Relaxed point defects in Bi14WO24 (P1)

Each is one defect in a periodic cell, named by the atoms that it adds and removes. Nearby atoms may have rearranged, and its site needn't be the most stable one. Unless it was free, the lattice is the bulk crystal's, which may come from another functional.

One O vacancy (Bi28O47W2, charge +2), loosely relaxed in r2SCAN:
77
Lattice="-4.4464 4.3533 -8.6187 4.3207 -4.4281 -8.6546 -8.7793 -8.8181 -0.0147" pbc="T T T"
Bi -0.199 -0.087 -17.176
O -1.264 -1.563 -15.92
O -4.213 -2.53 -15.214
O -8.514 -7.132 -15.146
Bi -6.66 -7.933 -14.389
Bi -3.15 -0.855 -14.404
Bi -5.048 -4.399 -14.327
O -6.22 -6.181 -13.073
O -1.906 -1.961 -13.097
O -6.202 -3.267 -12.963
O -7.586 -9.112 -12.911
O -3.393 -4.799 -12.924
O -4.675 -0.389 -12.9
O -1.78 1.314 -12.833
Bi -7.444 -5.113 -11.709
Bi -5.777 -10.35 -11.63
Bi -2.257 -3.549 -11.638
Bi -3.818 -7.044 -11.46
Bi -5.689 -1.584 -11.495
Bi -0.553 0.11 -11.545
Bi -3.931 1.908 -11.241
O -8.202 -7.048 -10.705
O -8.233 -2.664 -10.657
O -3.98 -2.617 -10.687
O 0.414 -2.311 -10.624
O -2.41 -8.224 -10.121
O -5.772 -5.677 -10.032
O -5.1 -8.414 -9.888
O -2.972 -5.517 -9.943
O -11.709 -5.367 -9.911
O -4.984 0.25 -9.929
O -2.33 0.797 -9.93
Bi -6.646 -7.269 -8.946
W 0.391 -2.713 -8.875
W -8.475 -2.608 -8.887
Bi -3.445 -9.592 -8.843
O -0.009 -4.45 -8.671
Bi -4.44 -4.533 -8.637
Bi -3.385 -0.65 -8.559
Bi -6.449 1.29 -8.646
Bi -1.472 -6.539 -8.541
Bi -10.27 -6.422 -8.515
O -10.014 -1.733 -8.541
O -8.545 -4.281 -8.261
O 2.03 -2.411 -8.233
O -7.092 -1.73 -8.196
O -0.836 -1.688 -8.068
O -5.376 -6.15 -7.373
O -2.674 -8.027 -7.298
O -11.705 -5.331 -7.22
O -2.762 -5.286 -7.239
O -5.019 0.248 -7.201
O -2.414 0.811 -7.18
O -3.921 -2.512 -6.568
O -8.439 -6.885 -6.493
Bi -3.821 -6.724 -5.771
Bi -7.382 -5.205 -5.756
Bi -4.029 1.779 -5.84
Bi -5.751 -10.406 -5.728
Bi -2.135 -3.41 -5.739
Bi -5.682 -1.566 -5.744
Bi -0.541 0.109 -5.631
O -4.628 -9.036 -4.583
O -3.307 -4.694 -4.523
O -6.111 -6.25 -4.419
O -4.61 -0.288 -4.414
O -8.923 -4.678 -4.27
O -1.763 -1.782 -4.279
O -1.736 1.222 -4.291
O -7.714 -9.106 -4.167
O -6.172 -3.085 -4.096
Bi -6.543 -7.844 -2.955
Bi -4.869 -4.308 -2.947
Bi -3.003 -0.787 -2.894
O -3.838 -2.617 -2.086
O -8.163 -6.696 -2.038
O -1.15 -1.452 -1.332

One O vacancy (Bi28O47W2), loosely relaxed in r2SCAN:
77
Lattice="-4.4464 4.3533 -8.6187 4.3207 -4.4281 -8.6546 -8.7793 -8.8181 -0.0147" pbc="T T T"
O -1.265 -1.557 -15.961
O -8.477 -6.931 -15.183
O -4.124 -2.553 -15.186
Bi -3.113 -0.828 -14.414
Bi -5.021 -4.378 -14.324
Bi -6.855 -7.977 -14.131
O -1.853 -1.926 -13.125
O -6.252 -6.192 -12.962
O -6.194 -3.261 -12.968
O -3.341 -4.762 -12.913
O -4.665 -0.356 -12.909
O -1.812 1.251 -12.866
O -4.67 -9.183 -12.817
Bi -0.381 0.159 -11.756
Bi -7.445 -5.141 -11.575
Bi -2.254 -3.498 -11.624
Bi -5.745 -1.589 -11.567
Bi -5.685 -10.438 -11.465
Bi -3.933 -6.982 -11.293
Bi -3.874 1.802 -11.295
O -8.315 -6.963 -10.749
O -8.305 -2.498 -10.691
O -3.974 -2.547 -10.727
O 0.394 -2.504 -10.689
O -5.061 -8.541 -9.96
O -2.425 -8.037 -9.965
O -5.562 -5.871 -9.964
O -11.657 -5.394 -9.962
O -2.891 -5.36 -9.972
O -5.014 0.274 -9.969
O -2.361 0.744 -9.965
W -8.394 -2.625 -8.909
W 0.376 -2.643 -8.908
Bi -6.457 1.344 -8.688
Bi -3.445 -9.46 -8.552
Bi -6.458 -7.417 -8.644
Bi -10.228 -6.471 -8.555
Bi -1.456 -6.453 -8.582
Bi -4.455 -4.435 -8.626
Bi -3.413 -0.689 -8.627
Bi -4.447 4.316 -8.606
O 0.162 -4.368 -8.471
O -8.686 -4.344 -8.495
O -9.708 -1.544 -8.357
O -6.809 -2.096 -8.284
O 1.961 -2.059 -8.33
O -0.971 -1.671 -8.243
O -5.591 -5.833 -7.282
O -11.709 -5.41 -7.273
O -2.9 -5.33 -7.287
O -5.055 -8.458 -7.239
O -2.431 -8.005 -7.203
O -5.055 0.262 -7.249
O -2.429 0.731 -7.191
O -3.989 -2.584 -6.563
O -8.455 -6.888 -6.534
Bi -4.012 -6.926 -5.893
Bi -4.048 1.723 -5.923
Bi -5.773 -10.311 -5.747
Bi -7.482 -5.156 -5.725
Bi -2.197 -3.466 -5.729
Bi -5.736 -1.598 -5.726
Bi -0.55 0.107 -5.65
O -4.573 -0.313 -4.477
O -4.648 -9.072 -4.402
O -6.211 -6.275 -4.45
O -3.262 -4.672 -4.379
O -1.774 -1.793 -4.347
O -1.711 1.187 -4.272
O -7.682 -9.112 -4.224
O -6.163 -3.155 -4.193
Bi -6.542 -7.878 -2.973
Bi -2.987 -0.761 -2.961
Bi -4.899 -4.281 -2.932
O -3.891 -2.56 -2.094
O -8.284 -6.946 -1.999
O -1.119 -1.432 -1.368

One O vacancy (Bi28O47W2, charge +1, atomic moments summing to 0.7 μB), loosely relaxed in r2SCAN:
77
Lattice="-4.4464 4.3533 -8.6187 4.3207 -4.4281 -8.6546 -8.7793 -8.8181 -0.0147" pbc="T T T"
O -1.166 -1.582 -16.008
O -8.458 -6.944 -15.173
O -4.123 -2.526 -15.223
Bi -3.119 -0.82 -14.428
Bi -5.015 -4.373 -14.329
Bi -6.847 -7.983 -14.182
O -1.865 -1.976 -13.17
O -6.249 -6.15 -13.059
O -3.361 -4.799 -12.882
O -6.171 -3.248 -12.947
O -4.661 -0.371 -12.935
O -1.877 1.285 -12.862
O -4.662 -9.19 -12.823
Bi -7.424 -5.166 -11.595
Bi -2.268 -3.524 -11.609
Bi -5.748 -1.595 -11.586
Bi -0.653 0.187 -11.561
Bi -5.672 -10.429 -11.445
Bi -3.861 -6.971 -11.316
Bi -3.93 1.832 -11.333
O -8.275 -7.023 -10.779
O -8.326 -2.533 -10.682
O -3.972 -2.531 -10.729
O 0.281 -2.359 -10.637
O -2.25 0.579 -10.103
O -5.576 -5.878 -9.984
O -2.89 -5.353 -9.983
O -5.016 -8.556 -9.944
O -2.387 -8.024 -9.945
O -11.714 -5.516 -9.94
O -4.936 0.377 -9.902
W -8.326 -2.699 -8.899
W 0.331 -2.596 -8.866
Bi -6.434 -7.443 -8.682
Bi -6.468 1.385 -8.696
Bi -1.435 -6.429 -8.563
Bi -13.201 -4.483 -8.649
Bi -4.476 -4.435 -8.639
Bi -3.431 -0.707 -8.623
Bi -3.418 -9.44 -8.541
Bi -10.199 -6.418 -8.466
O -8.635 -4.424 -8.502
O 0.264 -4.353 -8.515
O -6.907 -10.726 -8.305
O -6.698 -2.235 -8.334
O -9.587 -1.622 -8.232
O -1.078 -1.766 -8.123
O -5.578 -5.853 -7.291
O -2.899 -5.308 -7.285
O -11.561 -5.191 -7.283
O -2.523 0.808 -7.275
O -5.025 -8.47 -7.235
O -2.405 -7.983 -7.201
O -5.146 0.21 -7.193
O -3.999 -2.568 -6.572
O -8.569 -6.837 -6.527
Bi -4.017 -6.889 -5.908
Bi -4.151 1.635 -5.859
Bi -5.776 -10.287 -5.76
Bi -7.486 -5.167 -5.722
Bi -2.217 -3.452 -5.731
Bi -5.761 -1.615 -5.746
Bi -0.596 0.111 -5.628
O -6.218 -6.327 -4.479
O -4.591 -0.296 -4.523
O -4.683 -9.078 -4.368
O -3.275 -4.672 -4.386
O -7.692 -9.115 -4.273
O -1.77 -1.776 -4.324
O -1.743 1.174 -4.231
O -6.166 -3.141 -4.134
Bi -6.522 -7.899 -3.008
Bi -4.877 -4.275 -2.907
Bi -2.989 -0.748 -2.933
O -3.861 -2.571 -2.082
O -8.284 -6.971 -2.015
O -1.19 -1.365 -1.425

One O vacancy (Bi28O47W2, charge -2), loosely relaxed in r2SCAN:
77
Lattice="-4.4464 4.3533 -8.6187 4.3207 -4.4281 -8.6546 -8.7793 -8.8181 -0.0147" pbc="T T T"
O -1.272 -1.485 -15.906
O -8.333 -6.605 -15.189
O -4.187 -2.468 -15.058
Bi -6.707 -7.815 -14.395
Bi -5.052 -4.299 -14.285
Bi -3.075 -0.754 -14.323
O -7.889 -9.042 -13.175
O -1.811 -1.883 -13.06
O -3.291 -4.71 -12.988
O -6.265 -6.337 -12.822
O -6.211 -3.352 -12.797
O -4.603 -0.336 -12.751
O -1.947 1.215 -12.769
O -9.164 -4.83 -12.607
Bi -5.853 -10.385 -11.737
Bi -2.246 -3.518 -11.597
Bi -0.628 0.093 -11.572
Bi -5.772 -1.627 -11.503
Bi -3.957 -6.979 -11.37
Bi -7.416 -5.3 -11.38
Bi -3.935 1.711 -11.378
O 0.441 -2.633 -10.682
O -3.963 -2.546 -10.696
O -8.458 -7.039 -10.627
O -8.476 -2.479 -10.606
O -5.122 -8.655 -10.495
O -2.471 -7.964 -9.987
O -11.715 -5.375 -9.99
O -2.833 -5.331 -10.007
O -2.458 0.732 -9.966
O -5.421 -6.064 -9.914
O -5.122 0.292 -9.94
W 0.368 -2.61 -8.898
W -8.22 -2.574 -8.843
Bi -3.478 -9.454 -8.609
Bi -6.102 -7.811 -8.615
Bi -10.243 -6.467 -8.603
Bi -4.397 -4.528 -8.59
O -6.457 -2.674 -8.578
Bi -3.532 -0.684 -8.59
Bi -6.509 1.412 -8.62
Bi -1.493 -6.466 -8.538
O -1.176 -1.866 -8.387
O -7.012 -10.478 -8.328
O 0.468 -4.299 -8.328
O -9.038 -4.03 -8.185
O -8.802 -1.058 -8.115
O -5.417 -6.075 -7.266
O -11.718 -5.367 -7.293
O -2.742 -5.188 -7.301
O -2.428 0.759 -7.276
O -2.515 -8.006 -7.203
O -5.095 0.302 -7.227
O -8.458 -6.97 -6.662
O -3.936 -2.529 -6.523
Bi -7.424 -5.272 -5.874
Bi -3.996 1.873 -5.914
Bi -0.57 0.039 -5.763
Bi -5.739 -10.085 -5.692
Bi -4.254 -7.223 -5.677
Bi -2.183 -3.5 -5.726
Bi -5.731 -1.593 -5.711
O -9.09 -4.851 -4.56
O -1.834 1.124 -4.507
O -6.234 -6.321 -4.447
O -4.632 -0.376 -4.396
O -7.653 -9.078 -4.343
O -6.113 -3.205 -4.272
O -1.696 -1.779 -4.337
O -3.166 -4.568 -4.224
Bi -2.956 -0.746 -2.983
Bi -6.694 -7.876 -2.891
Bi -4.878 -4.237 -2.908
O -8.616 -7.137 -2.163
O -3.896 -2.51 -2.07
O -1.177 -1.4 -1.311
Bi -0.044 -0.013 -0.056

One O vacancy (Bi28O47W2, charge -1, atomic moments summing to 0.6 μB), loosely relaxed in r2SCAN:
77
Lattice="-4.4464 4.3533 -8.6187 4.3207 -4.4281 -8.6546 -8.7793 -8.8181 -0.0147" pbc="T T T"
O -1.263 -1.452 -15.891
O -8.389 -6.903 -15.177
O -3.958 -2.619 -15.167
Bi -6.608 -7.917 -14.372
Bi -5.02 -4.318 -14.376
Bi -3.085 -0.785 -14.352
O -7.77 -9.135 -13.094
O -6.245 -3.061 -13.126
O -1.862 1.175 -13.057
O -9.009 -4.703 -13
O -3.324 -4.74 -12.976
O -1.859 -1.81 -12.988
O -6.24 -6.339 -12.817
O -4.656 -0.309 -12.811
Bi -5.843 -10.372 -11.626
Bi -2.257 -3.543 -11.621
Bi -0.636 0.133 -11.645
Bi -7.473 -5.215 -11.538
Bi -5.744 -1.583 -11.516
Bi -4.066 -7.033 -11.342
Bi -4.09 1.814 -11.299
O -8.716 -6.782 -10.846
O -4.043 -2.641 -10.764
O -8.493 -2.448 -10.617
O 0.365 -2.408 -10.578
O -5.171 -8.639 -10.283
O -2.512 -8.097 -10.037
O -2.837 -5.393 -9.979
O -5.116 0.287 -9.963
O -2.432 0.759 -9.997
O -5.513 -5.994 -9.855
O -11.718 -5.386 -9.946
W -8.199 -2.546 -8.855
W 0.292 -2.773 -8.832
Bi -4.467 -13.225 -8.655
Bi -1.475 -6.57 -8.703
Bi -10.215 -6.451 -8.701
O 0.221 -4.551 -8.657
Bi -4.439 -4.478 -8.611
O -6.444 -2.783 -8.619
Bi -3.499 -0.651 -8.582
Bi -3.491 -9.592 -8.548
Bi -6.213 -7.688 -8.494
Bi -6.517 1.417 -8.526
O -9.083 -3.951 -8.179
O -1.172 -2.016 -8.125
O -8.618 -0.981 -8.096
O 1.781 -2.191 -8.042
O -5.061 0.308 -7.25
O -2.405 0.792 -7.297
O -2.484 -8.077 -7.233
O -2.756 -5.359 -7.22
O -11.665 -5.35 -7.249
O -5.508 -5.751 -7.143
O -8.292 -6.995 -6.55
O -3.912 -2.441 -6.517
Bi -3.867 1.889 -5.881
Bi -3.794 -6.744 -5.775
Bi -7.395 -5.175 -5.79
Bi -5.682 -10.287 -5.708
Bi -2.18 -3.449 -5.74
Bi -5.748 -1.563 -5.721
Bi -0.522 0.109 -5.741
O -3.354 -4.765 -4.514
O -1.839 1.208 -4.532
O -9.121 -4.751 -4.398
O -4.67 -0.353 -4.371
O -7.664 -9.111 -4.309
O -6.247 -6.143 -4.291
O -6.196 -3.207 -4.309
O -1.775 -1.924 -4.165
Bi -5.008 -4.312 -2.955
Bi -6.647 -7.852 -2.933
Bi -3.044 -0.785 -2.911
O -8.495 -7.071 -2.137
O -4.023 -2.522 -2.114
O -1.152 -1.399 -1.309

One O vacancy (Bi28O47W2, charge +2), relaxed in HSE06:
77
Lattice="-4.4464 4.3533 -8.6187 4.3207 -4.4281 -8.6546 -8.7793 -8.8181 -0.0147" pbc="T T T"
Bi -0.196 -0.106 -17.181
O -1.241 -1.582 -15.934
O -4.211 -2.544 -15.197
O -8.507 -7.129 -15.142
Bi -6.673 -7.915 -14.385
Bi -3.165 -0.879 -14.4
Bi -5.028 -4.4 -14.309
O -6.233 -6.167 -13.085
O -1.912 -1.98 -13.114
O -6.197 -3.256 -12.982
O -7.595 -9.093 -12.921
O -3.396 -4.787 -12.928
O -4.664 -0.413 -12.905
O -1.754 1.315 -12.824
Bi -7.444 -5.104 -11.73
Bi -2.261 -3.533 -11.664
Bi -5.773 -10.357 -11.635
Bi -0.518 0.133 -11.558
Bi -5.672 -1.604 -11.517
Bi -3.793 -7.065 -11.441
Bi -3.918 1.901 -11.213
O -8.172 -7.04 -10.73
O -3.973 -2.62 -10.721
O -8.242 -2.651 -10.609
O 0.39 -2.329 -10.582
O -2.401 -8.261 -10.144
O -5.776 -5.659 -10.034
O -5.083 -8.388 -9.882
O -2.975 -5.568 -9.922
O -11.714 -5.371 -9.898
O -4.97 0.255 -9.927
O -2.341 0.816 -9.914
Bi -6.624 -7.253 -8.959
W -8.497 -2.602 -8.852
Bi -3.444 -9.58 -8.845
W 0.365 -2.72 -8.841
Bi -4.425 -4.562 -8.651
Bi -6.427 1.281 -8.652
O -0.056 -4.442 -8.623
Bi -3.372 -0.635 -8.559
Bi -1.48 -6.54 -8.529
Bi -10.281 -6.411 -8.513
O -10.052 -1.767 -8.511
O -8.544 -4.268 -8.228
O 1.991 -2.432 -8.189
O -7.151 -1.701 -8.14
O -0.849 -1.687 -8.043
O -5.347 -6.148 -7.407
O -2.709 -8.008 -7.343
O -11.706 -5.327 -7.225
O -2.747 -5.291 -7.235
O -5.008 0.247 -7.213
O -2.428 0.833 -7.198
O -3.912 -2.497 -6.551
O -8.439 -6.892 -6.484
Bi -4.029 1.786 -5.872
Bi -3.821 -6.722 -5.806
Bi -5.724 -10.425 -5.715
Bi -7.407 -5.22 -5.747
Bi -2.146 -3.396 -5.742
Bi -5.661 -1.568 -5.74
Bi -0.531 0.127 -5.614
O -4.604 -9.056 -4.598
O -3.324 -4.689 -4.554
O -6.132 -6.264 -4.436
O -4.594 -0.3 -4.416
O -8.928 -4.7 -4.273
O -1.785 -1.785 -4.282
O -1.719 1.24 -4.288
O -7.72 -9.078 -4.174
O -6.169 -3.081 -4.089
Bi -6.559 -7.821 -2.975
Bi -4.855 -4.298 -2.961
Bi -3.012 -0.793 -2.906
O -8.175 -6.685 -2.061
O -3.844 -2.613 -2.118
O -1.128 -1.468 -1.323

One O vacancy (Bi28O47W2, charge +1, atomic moments summing to 0.6 μB), loosely relaxed in HSE06:
77
Lattice="-4.4464 4.3533 -8.6187 4.3207 -4.4281 -8.6546 -8.7793 -8.8181 -0.0147" pbc="T T T"
O -1.28 -1.53 -15.9
O -8.454 -6.981 -15.211
O -4.03 -2.573 -15.146
Bi -6.682 -7.894 -14.387
Bi -4.992 -4.347 -14.347
Bi -3.125 -0.822 -14.338
O -6.223 -3.14 -13.072
O -7.73 -9.1 -13.013
O -6.252 -6.208 -13.016
O -9.07 -4.772 -13.024
O -1.877 -1.859 -12.998
O -3.373 -4.747 -12.916
O -1.765 1.261 -12.928
O -4.67 -0.381 -12.847
Bi -5.785 -10.39 -11.664
Bi -7.425 -5.143 -11.659
Bi -2.265 -3.518 -11.632
Bi -0.552 0.134 -11.6
Bi -5.709 -1.617 -11.518
Bi -3.857 -7.016 -11.39
Bi -4.06 1.871 -11.214
O -8.171 -7.015 -10.688
O -3.996 -2.621 -10.737
O -8.488 -2.557 -10.547
O 0.436 -2.277 -10.547
O -5.097 -8.479 -10.084
O -2.438 -8.17 -10.072
O -5.633 -5.776 -10.047
O -2.9 -5.521 -9.955
O -11.798 -5.364 -9.902
O -5.086 0.281 -9.934
O -2.438 0.837 -9.923
Bi -6.533 -7.361 -8.954
W 0.28 -2.737 -8.832
W -8.186 -2.566 -8.793
Bi -3.502 -9.56 -8.664
O 0.034 -4.502 -8.733
Bi -1.463 -6.575 -8.634
Bi -10.347 -6.385 -8.556
Bi -4.422 -4.538 -8.626
Bi 4.21 -4.429 -8.599
Bi -3.466 -0.622 -8.585
Bi -6.519 1.349 -8.564
O -6.465 -2.938 -8.515
O -8.518 -0.939 -8.154
O -1.101 -1.862 -8.118
O -9.183 -3.824 -8.023
O 1.792 -2.331 -7.999
O -5.342 -6.164 -7.424
O -2.586 -8.063 -7.284
O -2.707 -5.356 -7.196
O -11.77 -5.346 -7.231
O -5.077 0.266 -7.23
O -2.466 0.843 -7.246
O -8.429 -6.937 -6.564
O -3.944 -2.537 -6.506
Bi -4.011 1.825 -5.891
Bi -3.742 -6.732 -5.799
Bi -7.43 -5.244 -5.763
Bi -5.705 -10.355 -5.713
Bi -2.171 -3.425 -5.716
Bi -5.706 -1.617 -5.728
Bi -0.543 0.123 -5.669
O -3.326 -4.748 -4.514
O -6.223 -6.231 -4.371
O -8.993 -4.749 -4.368
O -4.651 -0.363 -4.414
O -1.782 1.228 -4.4
O -7.729 -9.071 -4.255
O -6.182 -3.157 -4.188
O -1.809 -1.862 -4.212
Bi -6.632 -7.838 -2.949
Bi -4.924 -4.324 -2.949
Bi -3.07 -0.804 -2.912
O -8.368 -6.877 -2.084
O -3.963 -2.581 -2.117
O -1.192 -1.431 -1.306

One O vacancy (Bi28O47W2), loosely relaxed in HSE06:
77
Lattice="-4.4464 4.3533 -8.6187 4.3207 -4.4281 -8.6546 -8.7793 -8.8181 -0.0147" pbc="T T T"
O -1.267 -1.481 -15.893
O -8.391 -6.86 -15.2
O -3.961 -2.618 -15.153
Bi -6.657 -7.885 -14.383
Bi -4.994 -4.305 -14.351
Bi -3.111 -0.803 -14.342
O -7.777 -9.107 -13.105
O -6.207 -3.029 -13.122
O -8.999 -4.763 -12.959
O -1.889 -1.815 -12.982
O -1.833 1.187 -13.043
O -3.345 -4.712 -12.947
O -6.25 -6.358 -12.828
O -4.646 -0.341 -12.786
Bi -5.793 -10.412 -11.69
Bi -0.631 0.102 -11.667
Bi -2.267 -3.519 -11.618
Bi -7.484 -5.274 -11.528
Bi -5.719 -1.606 -11.485
Bi -4.035 -7.013 -11.351
Bi -4.107 1.788 -11.268
O -8.596 -6.902 -10.789
O -4.028 -2.65 -10.737
O -8.5 -2.434 -10.578
O 0.384 -2.339 -10.566
O -5.132 -8.638 -10.313
O -2.51 -8.025 -9.985
O -2.456 0.768 -9.988
O -5.454 -6.02 -9.876
O -11.744 -5.389 -9.944
O -2.841 -5.366 -9.947
O -5.111 0.279 -9.95
W 0.3 -2.686 -8.825
W -8.227 -2.607 -8.829
Bi -1.453 -6.503 -8.691
Bi -10.262 -6.438 -8.697
Bi 4.281 -4.441 -8.651
Bi -3.618 -9.373 -8.554
Bi -4.42 -4.517 -8.598
O 0.333 -4.458 -8.613
O -6.481 -2.822 -8.558
Bi -3.482 -0.645 -8.585
Bi -6.213 -7.636 -8.534
Bi -6.499 1.395 -8.511
O -9.124 -4.029 -8.233
O -1.214 -2.009 -8.162
O 1.712 -1.953 -8.028
O -8.748 -1.113 -8.022
O -11.709 -5.371 -7.277
O -5.043 0.31 -7.253
O -2.414 0.8 -7.301
O -2.481 -7.989 -7.236
O -5.42 -5.994 -7.229
O -2.748 -5.322 -7.19
O -8.278 -7.022 -6.571
O -3.924 -2.473 -6.488
Bi -3.876 1.862 -5.916
Bi -7.398 -5.234 -5.78
Bi -5.678 -10.307 -5.67
Bi -3.697 -6.721 -5.731
Bi -2.18 -3.405 -5.71
Bi -5.723 -1.583 -5.709
Bi -0.502 0.108 -5.744
O -3.343 -4.726 -4.483
O -1.796 1.209 -4.545
O -9.058 -4.792 -4.441
O -4.648 -0.378 -4.376
O -7.651 -9.098 -4.341
O -6.251 -6.173 -4.3
O -6.171 -3.21 -4.306
O -1.802 -1.918 -4.138
Bi -6.657 -7.862 -2.96
Bi -4.981 -4.299 -2.966
Bi -3.069 -0.784 -2.902
O -8.475 -7.08 -2.171
O -4.051 -2.509 -2.116
O -1.148 -1.447 -1.287

One O vacancy (Bi28O47W2, charge -1, atomic moments summing to 0.6 μB), loosely relaxed in HSE06:
77
Lattice="-4.4464 4.3533 -8.6187 4.3207 -4.4281 -8.6546 -8.7793 -8.8181 -0.0147" pbc="T T T"
Bi -0.16 -0.098 -17.232
O -1.262 -1.488 -15.908
O -8.366 -6.84 -15.166
O -3.974 -2.621 -15.178
Bi -4.997 -4.318 -14.4
Bi -3.118 -0.806 -14.365
Bi -6.613 -7.909 -14.33
O -7.789 -9.132 -13.085
O -6.221 -3.091 -13.142
O -1.826 1.182 -13.108
O -9.012 -4.737 -12.959
O -3.284 -4.708 -13.036
O -1.898 -1.796 -12.993
O -4.688 -0.355 -12.864
O -6.275 -6.363 -12.798
Bi -0.655 0.117 -11.685
Bi -5.816 -10.372 -11.613
Bi -2.274 -3.54 -11.645
Bi -5.747 -1.634 -11.572
Bi -7.513 -5.257 -11.53
Bi -4.089 -7.054 -11.313
Bi -4.113 1.834 -11.24
O -8.707 -6.836 -10.833
O -4.056 -2.667 -10.815
O -8.494 -2.481 -10.564
O 0.355 -2.337 -10.553
O -5.326 -8.576 -10.364
O -2.55 -8.098 -10.038
O -2.796 -5.37 -10.01
O -5.115 0.292 -9.959
O -2.459 0.787 -9.975
O -11.759 -5.397 -9.924
O -5.395 -6.041 -9.782
Bi -1.477 -6.558 -8.75
W 0.278 -2.694 -8.814
W -8.168 -2.53 -8.815
Bi -10.255 -6.455 -8.691
Bi -4.405 -4.49 -8.594
O 0.209 -4.461 -8.61
O -6.448 -2.921 -8.599
Bi -3.504 -0.637 -8.589
Bi -3.351 -9.658 -8.541
Bi -6.134 -7.692 -8.462
Bi -6.512 1.376 -8.526
O -9.131 -3.828 -8.064
O -1.179 -1.933 -8.123
O -8.406 -0.91 -8.104
O 1.745 -2.077 -8.025
O -2.767 -5.408 -7.26
O -5.056 0.295 -7.265
O -2.427 0.806 -7.315
O -2.437 -8.086 -7.25
O -11.7 -5.37 -7.25
O -5.493 -5.763 -7.137
O -8.343 -6.98 -6.538
O -3.912 -2.454 -6.513
Bi -3.783 -6.782 -5.85
Bi -3.862 1.866 -5.9
Bi -7.408 -5.196 -5.788
Bi -5.659 -10.282 -5.703
Bi -2.196 -3.436 -5.709
Bi -5.739 -1.59 -5.72
Bi -0.516 0.12 -5.724
O -3.358 -4.758 -4.515
O -1.862 1.18 -4.541
O -9.129 -4.76 -4.399
O -6.158 -3.239 -4.351
O -4.659 -0.391 -4.386
O -7.715 -9.052 -4.266
O -6.266 -6.166 -4.302
O -1.813 -1.942 -4.161
Bi -4.987 -4.321 -3.001
Bi -6.653 -7.821 -2.929
Bi -3.078 -0.798 -2.934
O -8.417 -6.944 -2.093
O -4.042 -2.531 -2.148
O -1.151 -1.415 -1.307

One O vacancy (Bi28O47W2, charge -2), relaxed in HSE06:
77
Lattice="-4.4464 4.3533 -8.6187 4.3207 -4.4281 -8.6546 -8.7793 -8.8181 -0.0147" pbc="T T T"
O -1.275 -1.496 -15.921
O -8.312 -6.55 -15.176
O -4.188 -2.466 -15.049
Bi -6.735 -7.786 -14.387
Bi -5.032 -4.273 -14.269
Bi -3.087 -0.773 -14.308
O -7.944 -8.999 -13.201
O -1.83 -1.909 -13.076
O -3.305 -4.701 -12.983
O -6.284 -6.339 -12.825
O -6.141 -3.329 -12.772
O -4.601 -0.355 -12.748
O -2.001 1.17 -12.704
O -9.164 -4.862 -12.598
Bi -5.836 -10.385 -11.757
Bi -2.248 -3.517 -11.612
Bi -0.628 0.077 -11.565
Bi -5.742 -1.629 -11.492
Bi -3.949 -6.994 -11.373
Bi -7.439 -5.337 -11.39
Bi -3.886 1.698 -11.386
O -3.931 -2.518 -10.71
O -5.15 -8.653 -10.552
O -8.432 -7.072 -10.65
O 0.42 -2.614 -10.615
O -8.493 -2.518 -10.561
O -2.51 -7.947 -9.983
O -11.731 -5.373 -9.997
O -2.842 -5.328 -10.001
O -5.396 -6.112 -9.919
O -5.084 0.301 -9.925
O -2.439 0.757 -9.944
W 0.374 -2.629 -8.84
W -8.253 -2.549 -8.802
Bi -6.072 -7.837 -8.654
Bi -3.452 -9.431 -8.583
Bi -10.265 -6.442 -8.589
Bi -4.398 -4.563 -8.597
Bi -3.515 -0.659 -8.586
Bi -6.487 1.41 -8.633
Bi -1.503 -6.458 -8.542
O -6.511 -2.702 -8.486
O -6.98 -10.558 -8.259
O 0.425 -4.325 -8.307
O -1.133 -1.859 -8.283
O -9.114 -3.951 -8.092
O -8.808 -1.001 -8.135
O -5.364 -6.135 -7.297
O -11.749 -5.385 -7.314
O -2.715 -5.13 -7.345
O -2.424 0.784 -7.286
O -2.549 -7.963 -7.219
O -5.068 0.314 -7.242
O -8.473 -6.978 -6.683
O -3.919 -2.521 -6.519
Bi -7.455 -5.308 -5.899
Bi -3.999 1.869 -5.937
Bi -0.574 0.033 -5.77
Bi -5.721 -10.059 -5.704
Bi -4.302 -7.24 -5.675
Bi -2.182 -3.486 -5.728
Bi -5.701 -1.608 -5.716
O -9.063 -4.878 -4.568
O -6.254 -6.38 -4.514
O -1.834 1.108 -4.535
O -1.716 -1.761 -4.366
O -4.62 -0.375 -4.413
O -7.662 -9.076 -4.348
O -6.071 -3.2 -4.276
O -3.172 -4.563 -4.25
Bi -2.949 -0.73 -3.02
Bi -6.718 -7.875 -2.905
Bi -4.828 -4.21 -2.925
O -8.612 -7.112 -2.187
O -3.88 -2.494 -2.117
O -1.194 -1.39 -1.299
Bi -0.06 -0.036 -0.067
